Relaxed crystal structures

CaAg5Al7 (Imm2), relaxed in r2SCAN:
{"group": "Imm2", "cell": {"a": 5.495, "b": 9.216, "c": 9.086}, "sites": [["Ca", "2a", 0, 0, 0], ["Ag", "2b", 0, 0.5, 0.2945], ["Ag", "8e", 0.2488, 0.2578, 0.7462], ["Al", "2a", 0, 0, 0.3555], ["Al", "2a", 0, 0, 0.6472], ["Al", "2b", 0, 0.5, 0.7289], ["Al", "4d", 0, 0.2787, 0.4954], ["Al", "4d", 0, 0.355, 0.0062]]}

Ru5OsAl7 (I4mm), relaxed in r2SCAN:
{"group": "I4mm", "cell": {"a": 3.026, "c": 38.068}, "sites": [["Os", "2a", 0, 0, 0.6917], ["Ru", "2a", 0, 0, 0.6128], ["Ru", "2a", 0, 0, 0.5352], ["Ru", "2a", 0, 0, 0.4583], ["Ru", "2a", 0, 0, 0.3807], ["Ru", "2a", 0, 0, 0.3018], ["Al", "2a", 0, 0, -0.0033], ["Al", "2a", 0, 0, 0.0742], ["Al", "2a", 0, 0, 0.1513], ["Al", "2a", 0, 0, 0.2262], ["Al", "2a", 0, 0, 0.7685], ["Al", "2a", 0, 0, 0.8422], ["Al", "2a", 0, 0, 0.9192]]}

Ru5Al7Si (I4mm), relaxed in r2SCAN:
{"group": "I4mm", "cell": {"a": 3.062, "c": 37.142}, "sites": [["Si", "2a", 0, 0, 0], ["Ru", "2a", 0, 0, 0.5374], ["Ru", "2a", 0, 0, 0.1511], ["Ru", "2a", 0, 0, 0.233], ["Ru", "2a", 0, 0, 0.8466], ["Ru", "2a", 0, 0, 0.4615], ["Al", "2a", 0, 0, 0.075], ["Al", "2a", 0, 0, 0.6181], ["Al", "2a", 0, 0, 0.6922], ["Al", "2a", 0, 0, 0.7663], ["Al", "2a", 0, 0, 0.3092], ["Al", "2a", 0, 0, 0.3823], ["Al", "2a", 0, 0, 0.9252]]}

ScOs5Al7 (I4mm), relaxed in r2SCAN:
{"group": "I4mm", "cell": {"a": 3.145, "c": 37.346}, "sites": [["Sc", "2a", 0, 0, 0], ["Os", "2a", 0, 0, 0.5463], ["Os", "2a", 0, 0, 0.1541], ["Os", "2a", 0, 0, 0.2345], ["Os", "2a", 0, 0, 0.8435], ["Os", "2a", 0, 0, 0.4535], ["Al", "2a", 0, 0, 0.0788], ["Al", "2a", 0, 0, 0.6199], ["Al", "2a", 0, 0, 0.6939], ["Al", "2a", 0, 0, 0.7677], ["Al", "2a", 0, 0, 0.308], ["Al", "2a", 0, 0, 0.3801], ["Al", "2a", 0, 0, 0.9212]]}

Os5ZnAl7 (I4mm), relaxed in r2SCAN:
{"group": "I4mm", "cell": {"a": 3.125, "c": 36.536}, "sites": [["Zn", "2a", 0, 0, 0], ["Os", "2a", 0, 0, 0.5421], ["Os", "2a", 0, 0, 0.1513], ["Os", "2a", 0, 0, 0.2339], ["Os", "2a", 0, 0, 0.8465], ["Os", "2a", 0, 0, 0.4579], ["Al", "2a", 0, 0, 0.0752], ["Al", "2a", 0, 0, 0.6168], ["Al", "2a", 0, 0, 0.6925], ["Al", "2a", 0, 0, 0.7681], ["Al", "2a", 0, 0, 0.3097], ["Al", "2a", 0, 0, 0.3835], ["Al", "2a", 0, 0, 0.9248]]}

WOs5Al7 (I4mm), relaxed in r2SCAN:
{"group": "I4mm", "cell": {"a": 3.098, "c": 37.569}, "sites": [["W", "2a", 0, 0, 0], ["Os", "2a", 0, 0, 0.544], ["Os", "2a", 0, 0, 0.1531], ["Os", "2a", 0, 0, 0.2342], ["Os", "2a", 0, 0, 0.8447], ["Os", "2a", 0, 0, 0.4554], ["Al", "2a", 0, 0, 0.0802], ["Al", "2a", 0, 0, 0.6209], ["Al", "2a", 0, 0, 0.694], ["Al", "2a", 0, 0, 0.767], ["Al", "2a", 0, 0, 0.3075], ["Al", "2a", 0, 0, 0.3795], ["Al", "2a", 0, 0, 0.9202]]}

Ru5GaAl7 (I4mm), relaxed in r2SCAN:
{"group": "I4mm", "cell": {"a": 3.091, "c": 36.973}, "sites": [["Ga", "2a", 0, 0, 0], ["Ru", "2a", 0, 0, 0.5407], ["Ru", "2a", 0, 0, 0.1514], ["Ru", "2a", 0, 0, 0.2332], ["Ru", "2a", 0, 0, 0.8462], ["Ru", "2a", 0, 0, 0.4589], ["Al", "2a", 0, 0, 0.0749], ["Al", "2a", 0, 0, 0.6177], ["Al", "2a", 0, 0, 0.6922], ["Al", "2a", 0, 0, 0.7666], ["Al", "2a", 0, 0, 0.3094], ["Al", "2a", 0, 0, 0.3826], ["Al", "2a", 0, 0, 0.9252]]}

Re5IrAl7 (I4mm), relaxed in PBEsol:
{"group": "I4mm", "cell": {"a": 3.09, "c": 38.132}, "sites": [["Ir", "2a", 0, 0, 0], ["Re", "2a", 0, 0, 0.6105], ["Re", "2a", 0, 0, 0.152], ["Re", "2a", 0, 0, 0.7659], ["Re", "2a", 0, 0, 0.3071], ["Re", "2a", 0, 0, 0.9198], ["Al", "2a", 0, 0, 0.5332], ["Al", "2a", 0, 0, 0.0739], ["Al", "2a", 0, 0, 0.6892], ["Al", "2a", 0, 0, 0.2292], ["Al", "2a", 0, 0, 0.8456], ["Al", "2a", 0, 0, 0.3852], ["Al", "2a", 0, 0, 0.4577]]}

Re5RuAl7 (P4/nmm), relaxed in PBEsol:
{"group": "P4/nmm", "origin": 2, "cell": {"a": 3.082, "c": 38.195}, "sites": [["Ru", "2c", 0.25, 0.25, 0.7111], ["Re", "2c", 0.25, 0.25, 0.0208], ["Re", "2c", 0.25, 0.25, 0.8654], ["Re", "2c", 0.25, 0.25, 0.1761], ["Re", "2c", 0.25, 0.25, 0.4016], ["Re", "2c", 0.25, 0.25, 0.5569], ["Al", "2c", 0.25, 0.25, 0.9423], ["Al", "2c", 0.25, 0.25, 0.0977], ["Al", "2c", 0.25, 0.25, 0.7868], ["Al", "2c", 0.25, 0.25, 0.2536], ["Al", "2c", 0.25, 0.25, 0.324], ["Al", "2c", 0.25, 0.25, 0.6355], ["Al", "2c", 0.25, 0.25, 0.48]]}

Os5GaAl7 (I4mm), relaxed in r2SCAN:
{"group": "I4mm", "cell": {"a": 3.124, "c": 36.58}, "sites": [["Ga", "2a", 0, 0, 0], ["Os", "2a", 0, 0, 0.5413], ["Os", "2a", 0, 0, 0.1513], ["Os", "2a", 0, 0, 0.2339], ["Os", "2a", 0, 0, 0.8464], ["Os", "2a", 0, 0, 0.4584], ["Al", "2a", 0, 0, 0.0759], ["Al", "2a", 0, 0, 0.6173], ["Al", "2a", 0, 0, 0.6926], ["Al", "2a", 0, 0, 0.7679], ["Al", "2a", 0, 0, 0.3093], ["Al", "2a", 0, 0, 0.383], ["Al", "2a", 0, 0, 0.9242]]}

MoRu5Al7 (P4/nmm), relaxed in r2SCAN:
{"group": "P4/nmm", "origin": 2, "cell": {"a": 3.088, "c": 37.473}, "sites": [["Mo", "2c", 0.25, 0.25, 0.0195], ["Ru", "2c", 0.25, 0.25, 0.9358], ["Ru", "2c", 0.25, 0.25, 0.1742], ["Ru", "2c", 0.25, 0.25, 0.2549], ["Ru", "2c", 0.25, 0.25, 0.6353], ["Ru", "2c", 0.25, 0.25, 0.5549], ["Al", "2c", 0.25, 0.25, 0.0994], ["Al", "2c", 0.25, 0.25, 0.8584], ["Al", "2c", 0.25, 0.25, 0.7849], ["Al", "2c", 0.25, 0.25, 0.7114], ["Al", "2c", 0.25, 0.25, 0.3311], ["Al", "2c", 0.25, 0.25, 0.405], ["Al", "2c", 0.25, 0.25, 0.4788]]}

Ru5ZnAl7 (I4mm), relaxed in PBEsol:
{"group": "I4mm", "cell": {"a": 3.075, "c": 37.064}, "sites": [["Al", "2a", 0, 0, 0], ["Ru", "2a", 0, 0, 0.5406], ["Ru", "2a", 0, 0, 0.1512], ["Ru", "2a", 0, 0, 0.2321], ["Ru", "2a", 0, 0, 0.849], ["Ru", "2a", 0, 0, 0.4594], ["Al", "2a", 0, 0, 0.0745], ["Al", "2a", 0, 0, 0.6175], ["Al", "2a", 0, 0, 0.6921], ["Al", "2a", 0, 0, 0.7673], ["Zn", "2a", 0, 0, 0.3092], ["Al", "2a", 0, 0, 0.3818], ["Al", "2a", 0, 0, 0.9255]]}

Ru5ZnAl7 (P4/nmm), relaxed in r2SCAN:
{"group": "P4/nmm", "origin": 2, "cell": {"a": 3.085, "c": 37.021}, "sites": [["Zn", "2c", 0.25, 0.25, 0.0201], ["Ru", "2c", 0.25, 0.25, 0.9389], ["Ru", "2c", 0.25, 0.25, 0.1705], ["Ru", "2c", 0.25, 0.25, 0.2522], ["Ru", "2c", 0.25, 0.25, 0.637], ["Ru", "2c", 0.25, 0.25, 0.5554], ["Al", "2c", 0.25, 0.25, 0.0936], ["Al", "2c", 0.25, 0.25, 0.8633], ["Al", "2c", 0.25, 0.25, 0.7887], ["Al", "2c", 0.25, 0.25, 0.714], ["Al", "2c", 0.25, 0.25, 0.3291], ["Al", "2c", 0.25, 0.25, 0.4038], ["Al", "2c", 0.25, 0.25, 0.4784]]}

YRu5Al7 (Imm2), relaxed in PBEsol:
{"group": "Imm2", "cell": {"a": 5.362, "b": 8.802, "c": 8.494}, "sites": [["Y", "2a", 0, 0, 0], ["Ru", "2b", 0, 0.5, 0.2662], ["Ru", "8e", 0.2443, 0.2583, 0.7512], ["Al", "2a", 0, 0, 0.3435], ["Al", "2a", 0, 0, 0.6606], ["Al", "2b", 0, 0.5, 0.7263], ["Al", "4d", 0, 0.2924, 0.4944], ["Al", "4d", 0, 0.3408, 0.0109]]}

ScRh5Al7 (Imm2), relaxed in PBEsol:
{"group": "Imm2", "cell": {"a": 5.351, "b": 8.768, "c": 8.373}, "sites": [["Sc", "2a", 0, 0, 0], ["Rh", "2b", 0, 0.5, 0.2645], ["Rh", "8e", 0.2467, 0.266, 0.7402], ["Al", "2a", 0, 0, 0.3367], ["Al", "2a", 0, 0, 0.6666], ["Al", "2b", 0, 0.5, 0.719], ["Al", "4d", 0, 0.2983, 0.4821], ["Al", "4d", 0, 0.3391, 0.0062]]}

Ru5ZnAl7 (Cmmm), relaxed in r2SCAN:
{"group": "Cmmm", "cell": {"a": 4.285, "b": 38.348, "c": 4.283}, "sites": [["Al", "2a", 0, 0, 0], ["Al", "2c", 0.5, 0, 0.5], ["Ru", "4i", 0, 0.4607, 0], ["Ru", "4j", 0, 0.0391, 0.5], ["Al", "4i", 0, 0.0741, 0], ["Al", "4j", 0, 0.426, 0.5], ["Zn", "4i", 0, 0.3849, 0], ["Ru", "4j", 0, 0.1167, 0.5], ["Al", "4i", 0, 0.1567, 0], ["Al", "4j", 0, 0.3431, 0.5], ["Ru", "4i", 0, 0.3055, 0], ["Ru", "4j", 0, 0.1953, 0.5], ["Al", "4i", 0, 0.2284, 0], ["Al", "4j", 0, 0.2711, 0.5]]}

Ru5ZnAl7 (P-1), relaxed in r2SCAN:
{"group": "P-1", "cell": {"a": 6.771, "b": 6.605, "c": 9.073, "alpha": 89.36, "beta": 72.67, "gamma": 65.74}, "sites": [["Al", "1a", 0, 0, 0], ["Zn", "2i", 0.7796, 0.6943, 0.3818], ["Ru", "2i", 0.5324, 0.3949, 0.765], ["Ru", "2i", 0.3068, 0.0768, 0.1533], ["Ru", "2i", 0.0764, 0.751, 0.5394], ["Ru", "2i", 0.861, 0.4341, 0.9234], ["Ru", "2i", 0.6397, 0.1283, 0.3007], ["Al", "1h", 0.5, 0.5, 0.5], ["Al", "2i", 0.2835, 0.2024, 0.8926], ["Al", "2i", 0.0575, 0.8876, 0.2795], ["Al", "2i", 0.7834, 0.5897, 0.6682], ["Al", "2i", 0.5587, 0.2794, 0.0384], ["Al", "2i", 0.3395, 0.956, 0.4201], ["Al", "2i", 0.1111, 0.6503, 0.8056]]}
